Relaxed surfaces of Ag2HgGeTe4 (I-42m)

Miller indices refer to the conventional cell with roughly a = 6.4 Å, c = 12.4 Å. A slab's termination, or an adsorbate's site, needn't be the most stable one. Unless it was free, the lattice is the bulk crystal's, which may come from another functional.

A (001) slab (4 Ag, 2 Ge, 2 Hg and 8 Te atoms), relaxed in r2SCAN+D4:
16
Lattice="6.3449 0 0 0 6.3449 0 0 0 27.0522" pbc="T T F"
Ag 0 3.172 8.503
Te 4.364 1.5 8.749
Te 1.981 4.845 8.749
Hg 0 0 10.262
Ge 3.172 3.172 10.398
Te 1.588 1.77 11.949
Te 4.757 4.575 11.949
Ag 3.172 0 13.269
Ag 0 3.172 13.784
Te 4.76 1.402 15.103
Te 1.584 4.943 15.103
Ge 0 0 16.654
Hg 3.172 3.172 16.79
Te 1.191 1.672 18.303
Te 5.154 4.673 18.303
Ag 3.172 0 18.549

A (001) slab (4 Ag, 2 Ge, 2 Hg and 8 Te atoms), relaxed in r2SCAN+D4 with the first 8 atoms held:
16
Lattice="6.3449 0 0 0 6.3449 0 0 0 25.474" pbc="T T F"
Ag 3.172 0 10.363
Ag 0 3.172 10.363
Te 4.867 1.478 11.948
Te 1.478 4.867 11.948
Ge 0 0 13.526
Hg 3.172 3.172 13.526
Te 1.478 1.478 15.104
Te 4.867 4.867 15.104
Ge 3.172 3.172 6.797
Hg 0 0 8.142
Te 1.937 1.937 8.748
Te 4.408 4.408 8.748
Ag 3.172 0 16.769
Ag 0 3.172 16.769
Te 4.147 2.198 18.142
Te 2.198 4.147 18.142

A (102) slab (10 Ag, 5 Ge, 5 Hg and 20 Te atoms), relaxed in r2SCAN+D4:
40
Lattice="6.3449 0 0 0 17.9195 0 0 0 23.5168" pbc="T T F"
Te 1.603 4.524 6.634
Te 1.783 13.289 7.002
Te 1.515 9.158 7.254
Te 1.384 17.893 7.338
Hg 2.85 2.432 7.829
Ag 2.549 6.708 7.876
Ge 2.766 11.219 8.024
Ag 2.754 15.636 7.974
Ag 0.463 4.562 9.1
Ag 0.374 13.475 9.374
Te 4.794 11.323 9.542
Te 5.001 15.677 9.49
Ge 0.041 17.908 9.531
Te 5.094 2.272 9.551
Te 4.69 6.478 9.566
Hg 6.294 8.765 9.676
Ag 3.301 2.3 11.627
Te 1.728 4.561 11.613
Te 1.605 0.086 11.663
Ge 3.264 6.687 11.758
Hg 3.25 15.646 11.758
Te 1.728 8.812 11.904
Ag 3.301 11.074 11.89
Te 1.605 13.287 11.854
Hg 6.294 4.608 13.84
Te 4.794 2.05 13.975
Te 4.69 6.895 13.951
Te 5.094 11.101 13.966
Ge 0.041 13.384 13.985
Te 5.001 15.615 14.027
Ag 0.374 17.817 14.143
Ag 0.463 8.811 14.416
Ge 2.766 2.154 15.493
Ag 2.754 15.656 15.543
Ag 2.549 6.665 15.641
Hg 2.85 10.941 15.687
Te 1.384 13.399 16.179
Te 1.515 4.215 16.263
Te 1.783 0.084 16.515
Te 1.603 8.849 16.883

A (103) slab (6 Ag, 3 Ge, 3 Hg and 12 Te atoms), relaxed in r2SCAN+D4 with the first 10 atoms held:
24
Lattice="6.3449 0 0 -3.1725 11.428 0 0 0 24.5547" pbc="T T F"
Te -1.478 5.607 10.33
Ag 0 7.895 10.712
Te -1.694 10.003 11.214
Hg 3.172 0.86 11.59
Te 1.478 3.144 11.967
Ag 3.172 5.253 12.468
Te 1.694 7.541 12.851
Ge 3.172 9.646 13.346
Te 4.867 0.323 13.842
Ag 0 2.611 14.225
Te 1.044 3.913 7.587
Te 1.064 8.25 8.084
Ag 3.012 2.342 8.207
Hg 2.627 6.137 8.742
Te 4.993 1.134 9.382
Ag 2.554 9.794 9.569
Ge -0.098 3.408 9.863
Te 4.715 4.799 14.714
Hg 0.065 7.459 15.169
Ag 2.636 0.089 15.336
Te -2.003 9.256 15.643
Ge 2.636 4.474 16.098
Te 1.576 2.252 16.55
Te 1.539 6.363 17.304
